Relaxed structures: Er3Si5 on InAlP2(001)

The contact is strained to fit the semiconductor's face, in one or more orientations, and the learned potential PET-MAD chose the terminations. DFT then relaxed each cell, with the semiconductor's middle held.

A periodic cell with two interfaces (Al24Er31In24P54Si40), relaxed in r2SCAN:
173
Lattice="0 8.0236 0 -12.0354 0 0 -5.8591 -2.0362 40.0599" pbc="T T T"
P -10.03 0 0
P -6.018 0 0
P -2.006 0 0
P -10.03 4.012 0
P -6.018 4.012 0
P -2.006 4.012 0
In -10.03 2.006 1.552
In -6.018 2.006 1.552
In -2.006 2.006 1.552
In -10.03 6.018 1.552
In -6.018 6.018 1.552
In -2.006 6.018 1.552
P -12.035 2.006 3.104
P -8.024 2.006 3.104
P -4.012 2.006 3.104
P -12.035 6.018 3.104
P -8.024 6.018 3.104
P -4.012 6.018 3.104
Al -12.035 0 4.398
Al -8.024 0 4.398
Al -4.012 0 4.398
Al -12.035 4.012 4.398
Al -8.024 4.012 4.398
Al -4.012 4.012 4.398
P -10.032 -0.004 5.704
P -6.021 -0.004 5.702
P -2.011 -0.004 5.711
P -10.031 4.007 5.696
P -6.022 4.008 5.699
P -2.011 4.007 5.694
In -10.048 2.006 7.269
In -6.034 2.003 7.27
In -2.03 2.013 7.275
In -10.047 6.007 7.269
In -6.034 6.011 7.27
In -2.03 6.001 7.275
P -12.056 2.014 8.818
P -8.043 2.002 8.824
P -4.04 2.008 8.832
P -12.056 5.99 8.818
P -8.043 6.002 8.824
P -4.04 5.996 8.832
Al -12.083 -0.011 10.11
Al -8.063 -0.011 10.14
Al -4.034 -0.011 10.143
Al -12.048 4.001 10.184
Al -8.045 4.001 10.164
Al -4.06 4.001 10.19
P -10.097 -0.015 11.415
P -6.053 -0.015 11.444
P -2.029 -0.015 11.444
P -10.023 3.996 11.518
P -6.085 3.997 11.544
P -2.042 3.996 11.488
Er -10.119 1.928 13.286
Er -5.937 1.922 13.309
Er -2.051 1.961 13.31
Er -2.05 6.03 13.31
Er -10.118 6.064 13.286
Er -5.939 6.069 13.309
Si -4.028 3.994 14.338
Si -12.09 -0.018 14.411
Si -8.056 -0.018 14.443
Si -12.089 3.994 14.377
Si -4.088 -0.018 14.539
Si -9.978 3.994 15.53
Si -6.16 3.995 15.479
Si -10.062 -0.018 15.647
Si -14.094 3.994 15.631
Si -14.097 -0.017 15.655
Er -12.062 2.01 16.678
Er -8.096 1.985 16.707
Er -4.036 2.011 16.729
Er -12.063 5.977 16.679
Er -8.096 6.002 16.709
Er -4.036 5.976 16.727
Si -6.063 -0.02 17.633
Si -6.058 3.993 17.822
Si -10.258 3.994 17.917
Si -13.805 -0.021 18.026
Si -10.344 -0.02 18.023
Si -13.867 3.993 17.987
Si -8.1 -0.02 18.919
Si -4.031 -0.018 18.915
Si -8.118 3.994 18.93
Si -4.003 3.994 18.954
Er -6.07 1.972 19.993
Er -6.066 6.014 20
Er -14.177 1.988 20.096
Er -9.988 1.999 20.09
Er -14.176 5.997 20.101
Er -9.993 5.985 20.091
Si -12.068 -0.015 20.839
Si -12.077 3.988 20.883
Si -7.908 -0.02 21.298
Si -4.227 -0.016 21.29
Si -7.893 3.993 21.296
Si -4.257 3.988 21.302
Si -14.054 -0.013 22.225
Si -14.07 3.986 22.229
Si -10.112 -0.02 22.254
Si -10.097 3.993 22.266
Er -12.07 1.986 23.297
Er -12.085 5.999 23.297
Er -8.157 1.989 23.434
Er -3.982 1.983 23.418
Er -8.16 5.995 23.436
Er -3.972 6 23.41
Si -6.069 -0.018 24.197
Si -6.071 3.989 24.199
Si -14 0.019 24.557
Si -10.157 -0.023 24.606
Si -13.998 3.954 24.558
Si -10.165 3.995 24.623
Si -8.002 -0.025 25.676
Si -4.129 -0.003 25.655
Si -8.008 3.996 25.682
Si -4.128 3.975 25.65
Er -14.125 5.998 26.531
Er -6.076 1.986 26.685
Er -6.004 5.998 26.657
Er -14.036 1.986 26.827
Er -10.112 1.988 26.848
Er -10.068 5.995 26.884
P -12.154 -0.139 27.747
P -12.155 4.106 27.754
P -16.055 1.982 28.607
P -8.087 1.98 28.636
P -7.963 5.991 28.621
P -15.859 5.993 28.678
Er -13.379 5.991 29.71
In -7.893 -0.033 30.134
In -7.893 3.991 30.134
In -16.025 0.046 30.173
In -11.711 0.627 30.208
In -11.711 3.336 30.21
In -16.024 3.915 30.174
P -13.853 -0.06 31.655
P -13.854 4.019 31.657
P -9.844 -0.045 31.778
P -5.916 -0.028 31.77
P -9.842 4.001 31.78
P -5.916 3.985 31.771
Al -13.864 1.978 33.03
Al -9.83 1.977 33.063
Al -5.864 1.978 33.059
Al -13.878 5.991 33.092
Al -9.891 5.99 33.062
Al -5.889 5.99 33.056
P -15.866 1.977 34.328
P -11.871 1.977 34.333
P -15.9 5.989 34.34
P -7.848 1.976 34.379
P -11.886 5.988 34.367
P -7.883 5.988 34.366
In -15.889 -0.03 35.92
In -11.877 -0.03 35.92
In -7.865 -0.03 35.92
In -15.889 3.982 35.92
In -11.877 3.982 35.92
In -7.865 3.982 35.92
P -13.883 -0.03 37.472
P -9.871 -0.03 37.472
P -5.859 -0.03 37.472
P -13.883 3.982 37.472
P -9.871 3.982 37.472
P -5.859 3.982 37.472
Al -13.883 1.976 38.766
Al -9.871 1.976 38.766
Al -5.859 1.976 38.766
Al -13.883 5.987 38.766
Al -9.871 5.987 38.766
Al -5.859 5.987 38.766

A periodic cell with two interfaces (Al24Er30In24P56Si39), relaxed in r2SCAN:
173
Lattice="8.0236 0 0 0 12.0354 0 -2.0305 4.1159 39.267" pbc="T T T"
P 2.006 0 0
P 6.018 0 0
P 2.006 4.012 0
P 6.018 4.012 0
P 2.006 8.024 0
P 6.018 8.024 0
In 2.006 2.006 1.552
In 6.018 2.006 1.552
In 2.006 6.018 1.552
In 6.018 6.018 1.552
In 2.006 10.03 1.552
In 6.018 10.03 1.552
P 0 2.006 3.104
P 4.012 2.006 3.104
P 0 6.018 3.104
P 4.012 6.018 3.104
P 0 10.03 3.104
P 4.012 10.03 3.104
Al 0 4.012 4.398
Al 4.012 4.012 4.398
Al 0 8.024 4.398
Al 4.012 8.024 4.398
Al 0 12.035 4.398
Al 4.012 12.035 4.398
P 2.005 4.009 5.694
P 6.017 4.009 5.694
P 2.005 8.02 5.695
P 6.017 8.02 5.696
P 2.005 12.032 5.694
P 6.017 12.032 5.694
In 2.002 2.002 7.282
In 6.014 2.002 7.282
In 2.003 6.013 7.285
In 6.012 6.013 7.285
In 2.001 10.026 7.284
In 6.014 10.026 7.284
P -0.004 1.993 8.826
P 4.007 2.004 8.826
P -0.005 6.012 8.827
P 4.007 6.005 8.831
P -0.005 10.026 8.83
P 4.007 10.02 8.826
Al -0.007 4.001 10.155
Al 4.005 4.003 10.176
Al -0.007 8.019 10.169
Al 4.005 8.013 10.168
Al -0.007 12.027 10.174
Al 4.005 12.03 10.155
P 1.99 3.999 11.476
P 6.02 3.999 11.476
P 1.999 8.014 11.474
P 6.01 8.014 11.474
P 2.008 12.026 11.474
P 6.002 12.026 11.475
Er 1.988 1.99 13.328
Er 6.001 1.992 13.328
Er 1.946 6.003 13.347
Er 6.044 6.003 13.347
Er 2.024 10.022 13.348
Er 5.966 10.022 13.348
Si 3.994 4.086 14.364
Si 3.995 7.971 14.373
Si -0.017 8.055 14.383
Si -0.017 11.916 14.401
P -0.017 4.132 14.577
P 3.995 11.941 14.568
Si -0.018 1.924 15.517
Si 3.994 2.069 15.529
Si 3.994 6.014 15.688
Si -0.018 6.127 15.74
Si 3.994 9.908 15.713
Si -0.018 9.982 15.724
Er 2.002 8.005 16.632
Er 5.985 8.005 16.632
Er 1.985 3.979 16.663
Er 6.003 3.978 16.663
Er 2.003 12.041 16.663
Er 5.985 12.041 16.663
Si -0.019 2.002 17.875
Si 3.993 1.973 17.878
Si 3.993 6.424 18.045
Si -0.019 6.623 18.127
Si -0.019 9.477 18.075
Si 3.993 9.467 18.102
Si -0.019 4.195 18.785
Si 3.994 11.834 18.825
Si -0.018 11.853 18.812
Si 3.993 4.116 18.863
Er 2.001 5.94 20.095
Er 5.985 5.94 20.095
Er 1.979 10.065 20.089
Er 6.006 10.065 20.089
Er 1.984 14.015 20.057
Er 6 14.015 20.058
Si -0.019 8.009 20.895
Si 3.993 8.023 20.906
Si -0.02 4.03 21.112
Si -0.02 11.998 21.124
Si 3.992 3.895 21.208
Si 3.992 12.094 21.161
Si 3.993 6.038 22.294
Si -0.019 6.083 22.294
Si -0.019 9.973 22.319
Si 3.992 10.009 22.279
Si -0.019 14.049 22.277
Si 3.992 14.042 22.725
Er 1.998 8.025 23.295
Er 5.986 8.025 23.295
Er 1.919 12.019 23.317
Er 6.065 12.019 23.317
Er 1.942 4.054 23.355
Er 6.042 4.054 23.355
Si -0.02 6.054 24.597
Si 3.992 6.191 24.629
Si 3.992 10.177 24.573
Si -0.019 14.252 24.604
Si -0.02 9.691 24.67
Si 3.992 3.816 25.439
Si -0.02 12.012 25.487
Er 1.993 10.154 26.648
Er 5.991 10.153 26.648
Er 1.933 14.115 26.624
Er 6.051 14.115 26.624
Er 1.998 6.033 26.659
Er 5.986 6.032 26.659
P 3.992 12.176 27.549
P -0.02 4.095 27.604
P -0.021 8.072 27.585
P 3.991 8.126 27.577
P 3.992 4.18 27.785
P -0.02 12.07 27.81
In -0.021 6.107 29.39
In 3.99 6.294 29.443
In -0.021 9.921 29.43
In 3.991 10.137 29.356
In 3.99 14.049 29.372
In -0.022 14.266 29.432
P 2 10.124 30.938
P 5.98 10.123 30.938
P 1.999 14.15 30.943
P 5.981 14.15 30.943
P 1.974 6.131 30.956
P 6.007 6.131 30.956
Al 1.996 4.12 32.266
Al 5.983 4.12 32.266
Al 1.987 8.131 32.277
Al 5.992 8.131 32.277
Al 1.977 12.136 32.256
Al 6.002 12.136 32.256
P -0.023 4.115 33.541
P -0.022 12.139 33.547
P 3.989 12.138 33.539
P 3.989 4.118 33.558
P -0.022 8.135 33.554
P 3.989 8.124 33.559
In -0.025 6.122 35.127
In 3.987 6.122 35.127
In -0.025 10.134 35.127
In 3.987 10.134 35.127
In -0.025 14.145 35.127
In 3.987 14.145 35.127
P 1.981 6.122 36.679
P 5.993 6.122 36.679
P 1.981 10.134 36.679
P 5.993 10.134 36.679
P 1.981 14.145 36.679
P 5.993 14.145 36.679
Al 1.981 4.116 37.973
Al 5.993 4.116 37.973
Al 1.981 8.128 37.973
Al 5.993 8.128 37.973
Al 1.981 12.14 37.973
Al 5.993 12.14 37.973
